Relaxed structures: amorphous SiO2/HfO2 with an oxide layer of 75% Tb and 25% Te

Each slab has the added oxide between SiO2 below and HfO2 above. Learned potentials melted, quenched and relaxed it. DFT then relaxed only its middle, for up to 12 steps.

A slab (Hf24O109Si24Tb6Te2), relaxed in r2SCAN:
165
Lattice="10.5 0 0 0 10.5 0 0 0 29" pbc="T T F"
O 3.696 0.195 5.149
O 1.957 2.213 5.187
O 0.95 10.071 5.236
O 6.264 9.827 5.349
O 7.103 7.134 5.522
O 8.821 9.131 5.532
Si 2.177 0.62 5.609
O 6.562 4.452 5.617
O 9.173 5.46 5.613
O 1.336 4.87 5.703
O 0.394 7.495 5.864
Si 5.102 0.3 6.005
O 3.919 3.954 5.962
Si 7.304 8.705 5.977
Si 10.387 9.056 6.02
O 5.554 1.892 6.125
Si 2.313 3.588 6.053
Si 7.601 5.665 6.059
Si 0.138 5.901 6.214
Si 5.445 3.518 6.419
O 2.238 0.575 7.217
O 4.855 10.169 7.49
O 2.057 3.175 7.6
O 6.982 8.707 7.591
O 10.259 9.547 7.563
O 7.612 5.646 7.682
O 0.058 5.784 7.828
O 5.776 3.847 8.009
Si 1.889 1.726 8.285
O 4.657 7.613 8.395
Si 5.565 8.991 8.355
O 2.188 6.892 8.543
O 0.335 1.472 8.681
Si 6.919 4.729 8.813
Si 10.296 10.442 8.891
O 8.716 0.534 9.123
Si 0.916 6.079 9.125
O 7.964 3.417 9.184
O 3.031 1.529 9.382
Si 3.499 7.188 9.428
Si 8.019 1.88 9.789
O 1.469 4.755 9.902
O 5.639 9.495 9.852
O 6.456 1.482 10.017
O 6.65 5.504 10.19
O 0.084 7.01 10.167
O 3.797 5.863 10.338
O 0.427 10.018 10.353
O 3.079 8.342 10.462
Si 5.809 0.241 10.851
Si 3.223 1.831 10.943
Si 2.745 4.768 10.922
O 3.564 3.399 11.129
O 8.73 1.992 11.28
O 4.449 0.915 11.468
O 1.774 1.558 11.608
O 8.89 5.708 11.643
Si 9.815 7.028 11.583
Si 7.279 5.452 11.705
Si 0.983 0.142 11.822
O 8.82 8.304 11.756
O 7.006 10.237 11.814
Si 3.324 8.678 12.023
O 7.201 3.907 12.285
O 2.106 5.114 12.362
O 4.833 8.953 12.355
O 2.16 9.697 12.4
Si 8.175 2.61 12.656
O 6.549 6.328 12.781
O 0.367 7.038 12.819
O 10.426 0.209 13.024
Te 8.286 9.667 13.013
O 3.01 7.42 13.079
Si 1.78 6.383 13.292
O 9.498 3.126 13.511
O 7.109 1.799 13.553
Tb 5.308 7.636 14.041
O 7.198 8.858 14.346
Tb 5.968 3.749 14.361
O 4.505 5.289 14.422
Te 9.595 4.563 14.786
O 1.687 5.936 14.833
O 4.574 9.786 15.073
O 7.85 4.364 15.376
Tb 10.328 0.227 15.547
Tb 6.423 0.486 15.55
O 1.687 1.307 15.579
O 5.147 2.34 15.731
O 8.442 1.163 15.767
Hf 3.337 5.657 15.937
O 1.46 9.044 15.924
Hf 2.992 10.347 16.009
O 4.597 7.214 16.157
O 10.306 3.715 16.273
O 3.353 4.085 17.209
Tb 1.519 2.62 17.525
Tb 8.351 2.664 17.474
O 6.697 9.259 17.524
O 9.891 9.327 17.496
O 3.347 1.227 17.611
O 10.246 1.392 17.639
O 6.478 3.984 17.605
O 2.627 6.588 17.637
O 6.483 1.349 17.675
O 10.078 6.794 17.686
O 3.26 9.159 17.718
O 6.761 6.746 17.823
Hf 1.236 8.143 17.786
Hf 4.935 2.749 17.871
Hf 5.06 8.034 17.966
Hf 8.371 8.057 18.132
O 1.279 4.317 19.015
O 8.567 4.356 19.03
Hf 10.103 0.22 19.229
Hf 6.661 5.264 19.159
Hf 3.03 5.388 19.244
Hf 3.168 0.093 19.316
Hf 6.659 0.153 19.273
Hf 10.17 5.522 19.282
O 1.317 9.511 19.261
O 4.753 4.253 19.383
O 4.97 9.504 19.483
O 8.367 9.472 19.543
O 8.373 1.518 19.622
O 4.763 6.786 19.552
O 1.473 1.5 19.656
O 4.866 1.56 19.684
O 1.358 6.834 19.741
O 8.43 6.813 19.745
O 3.123 0.401 21.346
O 6.628 0.401 21.346
O 10.126 0.401 21.348
O 10.128 5.65 21.345
O 3.131 5.652 21.346
O 6.632 5.651 21.343
O 3.131 2.928 21.547
O 6.633 2.93 21.544
O 10.131 2.929 21.545
O 3.13 8.18 21.541
O 6.629 8.179 21.538
O 10.131 8.178 21.541
Hf 1.38 1.817 21.832
Hf 4.883 1.818 21.831
Hf 8.381 1.816 21.833
Hf 1.38 7.068 21.828
Hf 4.88 7.067 21.826
Hf 8.38 7.067 21.826
Hf 3.132 4.403 22.933
Hf 6.633 4.406 22.931
Hf 10.131 4.403 22.933
Hf 3.129 9.654 22.931
Hf 6.629 9.651 22.93
Hf 10.128 9.653 22.931
O 1.377 0.448 23.305
O 4.877 0.449 23.303
O 8.378 0.45 23.307
O 1.381 5.698 23.301
O 4.883 5.699 23.3
O 8.38 5.702 23.304
O 1.38 3.256 23.36
O 4.884 3.259 23.357
O 8.381 3.26 23.357
O 1.379 8.508 23.353
O 4.88 8.507 23.354
O 8.377 8.508 23.35

A slab (Hf24O109Si24Tb6Te2), relaxed in r2SCAN:
165
Lattice="10.5 0 0 0 10.5 0 0 0 29" pbc="T T F"
O 8.274 3.358 5.027
O 6.327 1.685 5.108
O 5.627 4.313 5.343
O 10.084 5.055 5.436
O 4.597 10.316 5.468
O 1.891 0.118 5.567
Si 6.782 3.162 5.599
O 0.167 2.249 5.742
Si 9.652 3.538 5.883
O 1.067 7.062 5.889
O 9.02 7.674 5.909
O 9.786 10.264 5.868
Si 5.993 0.391 6.036
O 7.184 9.766 5.971
O 3.271 8.268 6.108
O 3.303 5.57 6.184
Si 10.114 6.482 6.247
Si 3.222 9.884 6.189
Si 0.534 0.724 6.271
Si 8.67 9.215 6.399
Si 4.653 4.762 6.608
Si 2.508 6.942 6.601
O 6.888 3.154 7.227
O 4.352 3.371 7.445
O 9.363 3.619 7.466
O 5.704 0.952 7.56
O 5.41 5.811 7.574
O 3.261 10.345 7.741
O 9.987 6.098 7.839
O 0.81 0.624 7.9
Si 5.638 2.513 8.033
O 8.748 9.251 8.021
O 2.224 7.022 8.193
Si 9.175 4.836 8.505
O 6.569 7.898 8.518
Si 2.168 0.381 8.79
O 7.698 5.417 8.769
Si 6.348 6.304 8.774
Si 7.534 9.092 9.126
O 2.74 1.919 9.194
O 2.211 4.595 9.162
O 6.389 10.198 9.426
Si 2.019 6.174 9.537
O 5.819 2.35 9.631
O 9.633 4.197 9.895
Si 2.583 3.293 10.058
O 5.673 5.816 10.175
O 2.236 10.012 10.151
Si 5.947 0.902 10.398
O 3.235 6.777 10.41
O 0.743 6.389 10.508
O 8.294 9.105 10.569
O 4.535 0.596 11.116
O 3.838 3.884 11.052
O 1.519 2.906 11.188
Si 5.074 4.983 11.423
O 7.181 0.978 11.461
Si 3.198 10.233 11.485
Tb 9.88 3.01 11.609
Si 8.19 10.187 11.8
Si 3.376 7.211 11.947
O 3.757 8.785 12.024
Si 0.56 6.394 12.144
O 9.57 0.433 12.153
O 6.14 4.104 12.227
O 4.474 6.123 12.472
O 2.337 0.518 12.581
O 9.872 7.365 12.569
O 0.45 4.89 12.764
O 1.982 7.038 12.754
O 7.485 9.394 13.044
Tb 2.572 2.964 13.223
O 8.65 4.083 13.162
O 0.432 2.369 13.692
Tb 0.545 0.216 13.862
Te 7.032 3.504 13.935
O 4.035 2.008 14.534
Tb 9.035 7.692 14.459
Hf 10.352 4.067 14.77
O 6.622 5.104 14.807
Hf 6.637 9.679 14.834
O 1.889 4.164 14.925
O 4.593 9.764 14.926
O 0.543 8.646 15.182
O 2.294 0.111 15.319
O 8.79 9.937 15.329
Si 3.822 0.684 15.395
O 8.566 3.025 15.39
O 6.901 7.793 15.416
O 9.8 5.936 15.475
O 3.799 6.366 15.532
O 6.594 0.954 15.666
Tb 2.793 8.374 15.798
Hf 5.621 6.25 16.132
O 10.381 1.129 16.454
Hf 8.279 1.375 16.549
Hf 10.369 9.616 16.838
Tb 2.73 4.626 16.854
O 4.2 0.833 16.995
O 0.286 4.016 17.048
O 5.053 4.724 17.318
O 4.933 7.987 17.275
Hf 10.007 6.005 17.515
O 1.744 9.082 17.579
O 2.344 2.472 17.818
O 1.619 6.346 17.793
O 9.49 8.015 17.758
O 8.325 10.305 17.929
O 8.234 5.329 18.078
Hf 0.339 2.234 18.187
O 8.76 2.521 18.16
Si 3.621 1.563 18.316
O 0.133 0.162 18.954
O 4.64 2.525 19.071
Te 5.208 8.247 19.132
Hf 5.206 4.422 19.329
O 5.552 6.448 19.337
O 3.108 0.461 19.385
O 3.189 4.824 19.447
Hf 8.879 9.211 19.431
Hf 8.738 4.069 19.518
Hf 1.755 9.56 19.518
O 10.377 5.514 19.552
Hf 1.767 6.085 19.821
O 7.124 8.404 19.918
O 10.46 2.938 20.024
O 3.061 7.899 19.954
O 6.91 3.527 20.063
O 0.134 8.272 20.096
O 1.699 4.375 21.681
O 5.201 4.379 21.683
O 8.692 4.38 21.683
O 1.699 9.624 21.676
O 5.2 9.628 21.678
O 8.691 9.628 21.678
O 1.703 1.849 21.872
O 5.204 1.851 21.878
O 8.702 1.852 21.875
O 1.702 7.098 21.874
O 5.202 7.1 21.878
O 8.701 7.101 21.876
Hf 3.453 2.964 22.163
Hf 6.952 2.969 22.166
Hf 10.453 2.964 22.164
Hf 3.454 8.213 22.161
Hf 6.951 8.218 22.164
Hf 10.452 8.212 22.16
Hf 1.702 0.377 23.259
Hf 5.203 0.378 23.263
Hf 8.701 0.379 23.262
Hf 1.702 5.627 23.264
Hf 5.203 5.628 23.267
Hf 8.7 5.63 23.267
O 3.452 4.333 23.637
O 6.95 4.335 23.645
O 10.451 4.333 23.635
O 3.451 9.582 23.632
O 6.95 9.584 23.639
O 10.45 9.583 23.629
O 3.452 1.523 23.689
O 6.953 1.526 23.69
O 10.454 1.524 23.689
O 3.451 6.775 23.691
O 6.953 6.777 23.692
O 10.453 6.775 23.689

A slab (Hf24O109Si24Tb6Te2), relaxed in r2SCAN:
165
Lattice="10.5 0 0 0 10.5 0 0 0 30" pbc="T T F"
O 10.432 10.447 5.257
O 2.629 0.649 5.358
O 0.204 5.222 5.355
O 7.85 9.579 5.38
O 0.784 2.546 5.535
O 2.8 4.302 5.475
O 8.093 5.905 5.546
O 5.471 4.987 5.587
O 6.049 7.687 5.739
O 9.876 7.841 5.708
Si 1.084 0.961 5.839
O 5.212 10.276 5.754
Si 1.238 4.073 5.936
Si 9.383 9.387 5.95
O 4.524 2.376 6.07
Si 6.55 6.152 6.053
Si 9.622 6.257 6.056
Si 6.425 9.243 6.138
Si 4.026 0.804 6.226
Si 4.257 4.004 6.17
O 1.032 0.646 7.426
O 1.184 4.244 7.548
O 6.723 6.075 7.648
O 9.28 9.691 7.555
O 4.113 4.438 7.727
O 9.85 6.064 7.674
O 6.734 9.429 7.74
O 3.598 0.367 7.76
Si 2.177 0.593 8.549
Si 8.024 10.09 8.504
O 7.815 1.216 8.594
Si 0.467 5.274 8.568
O 4.698 7.807 8.76
O 5.628 2.714 8.874
Si 5.89 6.665 8.956
Si 4.661 3.993 9.178
O 1.349 6.444 9.235
O 2.323 9.517 9.204
O 2.016 1.688 9.648
Si 6.961 2.177 9.618
O 5.339 5.341 9.737
Si 3.632 8.641 9.739
O 0.029 4.329 9.809
O 7.031 7.238 9.939
O 8.369 9.678 10.018
O 7.89 3.437 10.144
O 3.587 3.571 10.311
O 3.134 7.452 10.732
O 4.378 9.698 10.732
Si 1.684 6.795 10.793
Si 2.694 2.382 10.944
O 6.363 1.522 10.978
Si 0.566 4.23 11.349
Si 7.142 7.085 11.545
O 0.646 7.74 11.541
Si 8.149 4.082 11.607
O 1.605 5.417 11.645
Si 8.699 9.596 11.602
O 1.399 2.914 11.744
O 3.53 1.385 11.871
O 7.467 5.511 11.89
O 8.347 8.065 12.045
O 10.175 9.967 12.078
Si 3.619 10.268 12.062
O 9.672 4.254 12.165
O 5.82 7.596 12.284
O 2.153 9.717 12.332
O 7.849 0.175 12.451
Si 6.878 1.467 12.529
O 7.643 2.961 12.707
Si 0.783 8.923 12.668
O 4.42 9.856 13.391
O 5.997 1.32 13.808
Te 5.944 8.855 13.881
O 0.595 8.444 14.177
O 4.872 7.6 14.687
Tb 8.243 3.724 14.873
O 10.38 2.858 15.129
O 6.218 3.606 15.419
O 9.673 5.421 15.515
Te 0.825 4.513 15.887
O 5.879 9.683 15.938
Tb 5.715 1.521 16.018
O 8.129 1.921 16.13
Tb 10.489 7.919 16.276
O 9.737 10.03 16.483
Hf 10.008 1.463 16.631
O 3.784 2.694 16.625
Tb 4.835 4.686 16.605
O 6.392 6.371 16.628
O 3.59 6.517 16.665
Hf 5.146 7.878 16.702
O 0.936 5.935 17.269
O 0.83 3.279 17.41
O 9.112 7.866 18.057
Tb 7.931 9.876 18.215
O 1.197 0.911 18.304
O 6.438 1.275 18.325
Hf 2.687 2.585 18.325
O 1.249 8.308 18.269
O 3.802 8.375 18.302
O 3.806 0.829 18.38
O 9.09 1.407 18.433
O 8.885 4.383 18.432
Hf 2.579 6.543 18.439
O 6.382 8.259 18.388
O 6.126 4.346 18.476
O 3.275 4.567 18.485
Tb 7.617 6.241 18.539
Hf 2.558 9.872 18.949
Hf 7.648 2.857 19.014
Hf 10.289 7.99 19.804
O 4.016 6.435 19.937
O 9.309 9.79 19.923
Hf 5.171 1.091 20.017
Hf 10.393 1.125 19.994
Hf 10.262 4.545 19.971
Hf 5.172 8.123 20.003
O 3.872 2.719 20.075
Hf 4.874 4.511 20.078
O 1.252 6.257 20.146
O 1.221 2.857 20.24
O 9.239 6.31 20.207
O 9.165 2.809 20.443
O 3.966 9.835 20.401
O 6.52 9.956 20.403
O 6.377 2.799 20.52
O 6.512 6.406 20.477
O 1.234 9.864 20.464
O 0.096 4.624 22.032
O 0.028 8.022 22.046
O 5.313 8.105 22.002
O 0.058 1.036 22.094
O 5.224 4.784 22.051
O 2.55 8.113 22.141
O 5.362 1.147 22.198
O 2.627 4.651 22.2
O 2.567 0.995 22.287
Hf 1.727 2.858 22.428
Hf 1.52 6.313 22.447
Hf 6.553 9.807 22.434
O 7.822 4.351 22.49
Hf 1.438 9.809 22.511
Hf 6.763 6.178 22.617
O 7.798 8.203 22.661
O 7.873 0.719 23.086
Hf 6.674 2.656 23.576
Hf 4.037 8.086 23.555
Hf 9.401 4.537 23.674
Hf 4.156 4.787 23.709
Hf 9.459 7.878 23.712
Hf 4.089 0.899 23.808
Hf 9.634 1.199 23.807
O 3.313 2.863 23.878
O 0.397 2.862 23.954
O 0.207 6.289 24.016
O 2.893 6.404 24.045
O 5.385 6.615 23.992
O 5.332 9.622 24.004
O 8.267 6.229 24.135
O 2.782 9.746 24.117
O 10.305 9.774 24.16
O 8.484 2.809 24.516
O 5.845 4.142 24.496
O 5.614 1.59 24.816

A slab (Hf24O109Si24Tb6Te2), relaxed in r2SCAN:
165
Lattice="10.5 0 0 0 10.5 0 0 0 30" pbc="T T F"
O 8.019 7.15 5.492
O 6.321 9.27 5.597
O 5.318 6.712 5.743
O 8.17 0.663 5.947
O 4.869 4.063 5.884
O 5.598 1.404 6.119
O 0.346 6.641 6.139
Si 6.573 7.713 6.07
O 3.066 2.214 6.297
Si 6.651 0.181 6.384
O 2.818 5.676 6.39
O 0.367 1.914 6.535
Si 4.449 5.534 6.484
Si 9.285 6.987 6.53
Si 4.62 2.615 6.617
O 8.524 3.012 6.716
Si 9.27 1.555 6.812
O 1.88 10.378 6.862
Si 1.857 1.486 7.094
Si 1.638 6.504 7.141
O 9.398 8.479 7.183
O 8.886 5.684 7.413
O 2.342 7.92 7.461
O 6.735 7.722 7.689
Si 8.494 4.187 7.829
O 6.513 10.289 7.982
O 9.37 0.597 8.135
O 4.791 5.529 8.079
Si 1.972 9.331 8.095
O 4.869 2.918 8.218
Si 9.541 9.507 8.439
O 7.057 4.287 8.529
O 1.124 5.967 8.607
O 2.27 1.735 8.682
Si 6.81 8.898 8.799
O 9.59 3.572 8.857
Si 5.484 4.293 8.874
O 0.569 9.319 8.932
O 3.149 9.835 9.088
O 8.312 9.053 9.431
Si 3.203 0.865 9.743
O 5.662 8.54 9.899
Si 1.778 6.385 10.04
O 3.098 7.351 10.029
O 4.74 1.283 10.135
O 7.425 2.087 10.051
Si 8.79 3.023 10.299
O 5.359 3.888 10.424
Si 5.907 2.322 10.726
O 2.147 5.004 10.827
O 0.584 7.164 10.783
Si 4.388 8.035 10.778
O 2.462 0.76 11.194
O 8.226 4.244 11.17
O 9.912 2.239 11.255
O 4.916 6.809 11.706
O 4.007 9.23 11.821
O 8.845 6.566 12.156
Si 10.384 6.957 12.22
O 6.045 2.197 12.299
Si 1.95 4.731 12.411
Si 3.134 10.455 12.449
Si 10.441 2.565 12.762
O 1.473 3.204 12.751
O 0.787 5.736 12.92
Hf 8.012 5.005 12.986
O 3.401 4.96 13.134
Si 4.729 5.971 13.058
O 0.035 8.251 13.122
O 5.972 4.946 13.155
O 9.413 3.627 13.428
O 3.911 0.987 13.472
O 2.01 9.905 13.473
O 10.476 1.492 14.012
Te 6.439 10.202 13.992
Tb 5.443 2.912 14.239
O 4.642 6.943 14.344
O 8.011 9.18 14.388
O 7.162 1.304 14.573
O 8.158 6.408 14.733
Hf 1.032 8.523 14.774
Tb 2.167 1.205 14.924
O 7.475 3.853 15.019
O 1.939 6.873 15.252
Hf 9 2.568 15.368
Si 8.339 7.903 15.356
O 5.551 9.965 15.622
O 4.997 4.715 15.837
O 3.763 2.342 15.916
O 9.871 8.027 15.87
O 10.421 3.672 16.033
Hf 3.703 6.401 16.047
O 1.947 9.825 16.036
Tb 7.032 5.491 16.463
O 7.19 7.874 16.542
Tb 0.456 5.585 16.88
O 2.653 4.95 17.007
O 8.36 2.053 17.158
O 4.18 7.938 17.285
Hf 4.125 3.593 17.379
Hf 5.896 9.254 17.481
O 1.365 7.482 17.908
Hf 2.466 9.229 17.952
O 8.408 5.565 18.104
O 5.242 5.529 18.163
O 5.657 2.429 18.326
O 1.293 0.265 18.381
O 4.284 10.324 18.435
O 7.339 10.267 18.422
Hf 7.491 1.797 18.88
O 0.599 5.112 18.996
O 3.336 3.077 19.197
O 6.202 8.069 19.224
Te 4.908 6.72 19.594
Hf 4.322 1.331 19.777
Hf 0.895 7.066 19.843
O 8.366 3.243 19.882
O 10.066 8.67 19.938
Hf 8.166 5.129 19.996
O 2.165 8.764 19.951
Hf 0.775 10.335 20.211
Tb 8.058 9.286 20.298
Tb 1.653 3.92 20.367
O 9.441 0.667 20.575
O 6.123 1.039 20.586
O 6.278 5.899 20.629
O 2.507 1.07 20.72
O 2.42 5.979 20.703
O 9.604 6.235 20.752
O 0.847 4.801 22.348
O 0.842 10.052 22.343
O 4.352 10.053 22.344
O 7.846 10.054 22.343
O 4.342 4.802 22.351
O 7.851 4.805 22.351
O 0.851 2.08 22.532
O 4.345 2.081 22.537
O 7.848 2.08 22.537
O 0.848 7.326 22.541
O 4.347 7.328 22.539
O 7.845 7.329 22.539
Hf 2.597 0.963 22.822
Hf 6.096 0.963 22.825
Hf 9.598 0.961 22.824
Hf 2.596 6.209 22.834
Hf 6.096 6.213 22.831
Hf 9.596 6.21 22.834
Hf 0.849 3.545 23.929
Hf 4.346 3.546 23.932
Hf 7.85 3.546 23.93
Hf 0.847 8.796 23.928
Hf 4.348 8.797 23.928
Hf 7.846 8.8 23.928
O 2.592 4.836 24.307
O 6.097 4.839 24.302
O 9.601 4.838 24.308
O 2.594 10.087 24.29
O 6.099 10.092 24.3
O 9.596 10.09 24.299
O 2.596 2.393 24.357
O 6.096 2.399 24.353
O 9.6 2.396 24.35
O 2.599 7.646 24.36
O 6.095 7.649 24.357
O 9.595 7.649 24.356

A slab (Hf24O109Si24Tb6Te2), relaxed in r2SCAN:
165
Lattice="10.5 0 0 0 10.5 0 0 0 30" pbc="T T F"
O 5.676 0.878 5.389
O 5.989 3.707 5.521
O 4.788 8.552 5.605
O 7.83 5.786 5.797
O 5.156 6.067 6.152
O -0.001 6.681 6.244
Si 5.198 10.013 6.208
Si 5.959 2.256 6.271
Si 6.423 5.077 6.298
O 2.629 6.923 6.284
Si 4.192 7.309 6.511
O 8.448 8.192 6.645
O 2.158 2.069 6.666
O 1.403 4.589 6.661
Si 8.938 6.659 6.652
O 8.978 0.225 6.88
O 7.445 2.252 6.895
O 3.774 10.405 6.878
Si 1.363 6.176 6.984
O 10.113 2.678 7.187
O 6.44 9.789 7.229
Si 1.163 3.161 7.347
O 4.737 2.256 7.372
Si 8.029 9.513 7.437
Si 3.377 1.341 7.461
Si 8.837 1.728 7.492
O 6.666 4.734 7.892
O 4.245 7.67 8.109
O 8.926 6.031 8.162
O 1.363 6.406 8.612
O 6.693 7.176 8.732
Si 7.486 5.762 8.846
O 1.645 3.34 8.903
O 2.813 1.052 8.959
O 8.263 9.516 9.048
O 8.643 1.626 9.1
Si 5.213 7.354 9.349
Si 2.383 2.308 9.909
Si 8.408 0.291 10.049
O 4.665 6.041 10.097
Si 1.005 6.475 10.184
O 7.67 5.343 10.391
O 5.381 8.529 10.441
O 0.727 8.052 10.516
O 3.695 3.022 10.553
O 10.25 5.605 10.723
O 7.129 0.595 10.998
O 9.623 10.226 10.984
O 2.229 5.854 11.063
O 1.469 1.868 11.157
O 8.75 7.643 11.247
Si 8.81 6.006 11.373
Si 3.767 6.064 11.446
Si 9.993 8.688 11.376
Si 4.209 3.206 12.075
Si 5.25 8.445 12.069
O 3.905 7.478 12.233
O 5.454 2.21 12.327
O 4.432 4.823 12.307
Si 6.253 0.752 12.355
O 5.125 10.046 12.447
Si 1.396 2.385 12.707
O 8.555 5.501 12.883
O 10.417 8.714 12.922
O 0.32 3.471 12.992
O 6.331 7.715 12.979
O 2.987 2.83 13.111
O 1.256 1.018 13.633
O 7.123 0.795 13.699
Tb 6.63 5.83 14.029
O 2.223 8.933 14.24
Si 0.643 8.44 14.322
Te 2.822 0.231 14.383
Tb 10.194 4.82 14.563
O 5.524 4.029 14.67
O 0.631 6.922 14.787
Tb 6.578 2.244 15.261
O 8.706 3.331 15.332
O 1.738 4.495 15.323
O 10.428 9.42 15.393
Te 8.273 9.698 15.472
Hf 3.605 3.99 15.607
O 4.5 1.724 15.681
O 7.898 6.233 15.68
O 2.251 0.505 16.133
O 9.11 0.862 16.063
O 3.934 5.752 16.221
O 6.733 10.228 16.517
Si 8.961 2.452 16.68
Tb 1.932 6.485 16.726
O 8.71 8.698 17.096
O 7.507 2.525 17.416
O 10.332 2.694 17.442
O 3.156 3.131 17.412
O 10.334 5.854 17.374
Tb 0.367 10.313 17.435
Hf 3.853 1.235 17.482
Hf 8.476 6.583 17.472
O 1.898 8.614 17.513
Hf 7.066 9.545 18.525
O 8.351 4.947 18.568
O 4.927 10.167 18.635
O 2.206 0.544 18.695
O 1.999 5.322 18.74
O 8.803 0.076 18.767
O 5.095 2.225 18.779
O 7.058 7.587 18.792
O 5.31 4.787 18.93
Hf 10.439 4.268 18.968
Hf 2.873 9.006 19.256
Hf 6.994 3.647 19.359
Hf 3.526 3.863 19.354
O 1.439 3.025 19.705
O 3.755 7.35 19.656
O 9.129 2.891 19.846
O 1.318 8.234 20.151
Tb 5.643 6.454 20.345
Hf 5.194 0.98 20.456
Hf 8.71 1.105 20.497
Hf 1.867 6.376 20.53
Hf 1.846 1.346 20.594
O 6.908 10.106 20.593
O 6.862 2.102 20.663
O 0.191 5.254 20.737
O 3.655 2.353 20.773
O 0.08 0.364 20.898
O 3.439 10.257 20.932
O 6.968 4.838 20.969
O 3.497 5.119 20.982
O 1.784 1.01 22.616
O 5.284 1.014 22.617
O 8.777 1.015 22.617
O 1.785 6.26 22.616
O 5.283 6.263 22.615
O 8.776 6.264 22.616
O 1.789 3.734 22.808
O 5.289 3.737 22.813
O 8.788 3.738 22.813
O 1.79 8.985 22.809
O 5.29 8.987 22.814
O 8.787 8.989 22.813
Hf 0.039 4.851 23.1
Hf 3.538 4.852 23.1
Hf 7.037 4.854 23.103
Hf 0.039 10.101 23.1
Hf 3.54 10.101 23.101
Hf 7.037 10.104 23.105
Hf 1.789 2.265 24.2
Hf 5.288 2.266 24.203
Hf 8.787 2.268 24.202
Hf 1.789 7.514 24.198
Hf 5.289 7.514 24.202
Hf 8.787 7.517 24.201
O 0.035 0.972 24.57
O 3.539 0.971 24.573
O 7.034 0.975 24.577
O 0.041 3.413 24.626
O 3.537 3.413 24.627
O 7.04 3.416 24.628
O 0.035 6.222 24.568
O 3.538 6.22 24.571
O 7.033 6.224 24.575
O 0.041 8.662 24.626
O 3.538 8.662 24.627
O 7.04 8.665 24.629
